Relaxed point defects in Zn3Cu2HgAl2Te8 (C2)

Each is one defect in a periodic cell, named by the atoms that it adds and removes. Nearby atoms may have rearranged, and its site needn't be the most stable one. Unless it was free, the lattice is the bulk crystal's, which may come from another functional.

One interstitial H atom (Al6Cu6HHg3Te24Zn9, charge +1), loosely relaxed in r2SCAN:
49
Lattice="4.3369 -6.111 8.6786 -4.3369 -6.111 -8.6786 8.6751 0 -8.6747" pbc="T T T"
Zn 0.012 -6.112 -13.014
Zn 4.311 -6.129 -13.004
Te 6.514 -4.624 -12.98
Cu 6.455 -9.164 -10.901
Te 4.344 -7.668 -10.843
Al 6.48 -3.063 -10.842
Te 6.592 -10.544 -8.722
Zn 4.354 -6.114 -8.675
Te 2.309 -4.409 -8.731
Zn 8.538 -0.075 -8.665
Hg 0.272 -6.258 -8.638
Te 6.417 -4.465 -8.623
Cu 2.21 -9.164 -6.489
Al 6.485 -9.183 -6.47
Te 4.311 -7.662 -6.507
Al 2.192 -3.06 -6.465
Cu 6.541 -3.061 -6.457
Te 8.645 -1.563 -6.49
Te 8.681 -7.726 -6.41
Te 4.393 -1.636 -6.386
Te 0.042 -7.766 -6.34
Te 2.187 -10.696 -4.406
Zn 4.352 -6.101 -4.352
Te 6.529 -4.582 -4.372
Te 6.489 -10.691 -4.31
Zn 0.029 -6.098 -4.315
Zn 8.682 -6.107 -4.324
Te 2.165 -4.574 -4.308
Te 10.826 -4.577 -4.312
Al 2.161 -9.079 -2.337
Te -0.076 -7.736 -2.271
Te 8.617 -7.741 -2.276
Te 4.288 -1.646 -2.29
Cu 6.472 -9.153 -2.235
Te 4.363 -7.648 -2.184
Al 6.506 -3.075 -2.207
Cu 2.127 -3.044 -2.218
Te -0.004 -1.567 -2.184
Te 2.114 -10.811 -0.289
Hg 0.043 -6.074 -0.011
Zn 4.339 -6.085 -0.023
Hg 8.686 -6.122 0.015
Te 6.417 -4.462 0.028
Te 2.283 -4.429 -0.049
H 2.065 -9.701 1.076
Te 4.356 -7.63 2.162
Al 2.16 -3.063 2.197
Cu 2.215 -8.915 2.61
Zn 4.332 -6.093 4.354

One interstitial H atom (Al6Cu6HHg3Te24Zn9, charge -1), loosely relaxed in r2SCAN:
49
Lattice="4.3369 -6.111 8.6786 -4.3369 -6.111 -8.6786 8.6751 0 -8.6747" pbc="T T T"
Zn 4.31 -6.055 -13.042
Cu 6.407 -9.134 -10.854
Te 4.321 -7.599 -10.86
Al 6.475 -3.016 -10.862
Hg 0.093 -6.181 -8.819
Te 2.269 -4.442 -8.816
Zn 8.651 -12.154 -8.658
Te 6.532 -10.554 -8.7
Zn 4.345 -6.047 -8.68
Hg 8.69 -6.148 -8.561
Te 6.434 -4.427 -8.633
Cu 2.152 -9.114 -6.477
Al 6.475 -9.103 -6.485
Te 4.276 -7.61 -6.512
H 0.208 -4.368 -6.522
Al 1.531 -3.389 -6.486
Cu 6.411 -2.976 -6.467
Te 8.589 -1.519 -6.51
Te 8.754 -7.847 -6.364
Te -0.001 -7.687 -6.401
Te 4.11 -1.815 -6.384
Te 6.427 -10.686 -4.36
Te 2.194 -10.627 -4.369
Zn 8.656 -6.136 -4.389
Te 6.53 -4.558 -4.395
Zn 4.348 -6.08 -4.323
Te -2.148 -4.576 -4.308
Te 10.759 -4.506 -4.294
Zn 0.011 -6.135 -4.249
Te 2.148 -4.611 -4.204
Te 4.265 -1.68 -2.377
Cu 6.474 -9.135 -2.283
Te 8.61 -7.695 -2.268
Al 2.172 -9.142 -2.184
Te -0.075 -7.77 -2.214
Te 4.354 -7.624 -2.153
Cu 2.062 -3.004 -2.193
Al 6.508 -3.043 -2.228
Te -0.028 -1.477 -2.176
Zn 4.341 -5.967 -0.052
Te 2.12 -10.603 -0.006
Te 2.213 -4.386 -0.035
Te 6.452 -4.402 0.013
Hg 8.684 -6.217 0.169
Cu 3.114 -9.66 2.19
Te 4.272 -7.37 2.174
Al 2.135 -2.998 2.207
Zn 8.639 -6.174 4.205
Zn 4.309 -5.96 4.39

One interstitial H atom (Al12Cu12HHg6Te48Zn18, atomic moments summing to 0.7 μB), relaxed in r2SCAN:
97
Lattice="13.012 6.111 0.0039 -0.0004 12.2219 8.6773 -0.0004 -12.2219 8.6773" pbc="T T T"
Zn 0.001 0.019 0.018
Cu 2.183 3.061 2.22
Al 6.498 3.059 2.203
Cu 10.871 3.061 2.224
Te 4.302 4.563 2.179
Te 12.992 4.563 2.179
Te 8.713 4.479 2.301
Zn 0.01 -6.103 4.336
Zn 0.004 0.011 4.336
Te 2.189 1.538 4.314
Te 10.862 1.536 4.319
Zn 4.337 6.113 4.342
Te 6.518 7.643 4.322
Te 2.161 -4.578 4.366
Zn 4.338 0 4.355
Zn 8.672 0.003 4.355
Te 6.488 1.537 4.367
Zn 0.014 6.065 4.395
Zn 8.664 6.108 4.358
Te 10.817 7.639 4.366
Te 12.96 -1.686 6.347
Cu 2.142 -3.04 6.449
Te 4.303 -1.627 6.406
Te 8.626 4.471 6.41
Cu 10.778 9.173 6.443
Te 12.963 10.545 6.424
Te 4.302 10.578 6.407
Al 6.5 -3.07 6.476
Cu 10.772 -3.05 6.494
Te 0.024 -1.534 6.507
Te 8.677 -1.536 6.53
Cu 6.474 3.041 6.476
Al 2.191 3.056 6.483
Al 10.845 3.066 6.481
Te 4.37 4.57 6.508
Al 6.507 9.143 6.5
Cu 2.137 9.175 6.488
Te 8.68 10.679 6.51
Hg 0.051 -6.215 8.62
Te 2.237 -4.465 8.603
Te 6.559 1.633 8.644
Zn 13.006 6.265 8.564
Te 2.276 7.765 8.649
Te 10.882 7.809 8.625
Te 6.601 13.881 8.645
Te 2.078 -10.56 8.725
Zn 4.336 -6.096 8.696
Hg 8.654 -6.12 8.687
Te 10.926 -4.455 8.652
Te 6.401 -4.438 8.733
Zn 8.644 0.013 8.706
Te 10.778 1.603 8.671
Te 2.131 1.671 8.709
Hg 0.012 6.097 8.68
Zn 4.36 6.115 8.683
Te 6.449 7.739 8.741
Hg 4.341 12.199 8.69
Zn 8.677 12.229 8.684
Te 10.757 13.88 8.731
Hg 4.344 -0.128 8.818
Hg 8.7 6.019 8.761
Te 0.002 -1.207 10.841
Al 1.734 -3.215 10.881
Al 10.818 -3.053 10.884
Cu 6.456 -3.037 10.914
Te 8.614 -1.558 10.857
H 12.976 2.112 10.869
Cu 11.471 2.819 10.889
Al 6.57 3.037 10.875
Cu 2.244 3.063 10.895
Te 4.373 4.559 10.851
Al 2.172 9.167 10.881
Cu 6.541 9.16 10.9
Al 10.851 9.186 10.878
Te 8.655 10.681 10.858
Te 0.02 -7.743 10.975
Te 4.192 -1.798 11.008
Te 8.888 4.326 10.984
Te 0.069 4.475 10.967
Te 4.387 10.584 10.981
Zn 4.329 -0.084 12.961
Zn 8.634 -0.011 13.016
Te 2.226 1.547 13.005
Te 6.458 1.512 13.033
Zn 4.351 6.108 13.016
Zn 8.698 6.051 12.974
Te 6.546 7.618 12.981
Te 2.128 -4.605 13.107
Te 10.862 1.484 13.06
Zn 13.001 6.248 13.136
Te 10.783 7.683 13.063
Cu 6.471 3.036 15.135
Te 8.623 4.473 15.073
Te 0.023 -1.535 15.197
Al 2.192 3.055 15.164
Al 10.84 3.071 15.184
Te 4.368 4.573 15.198
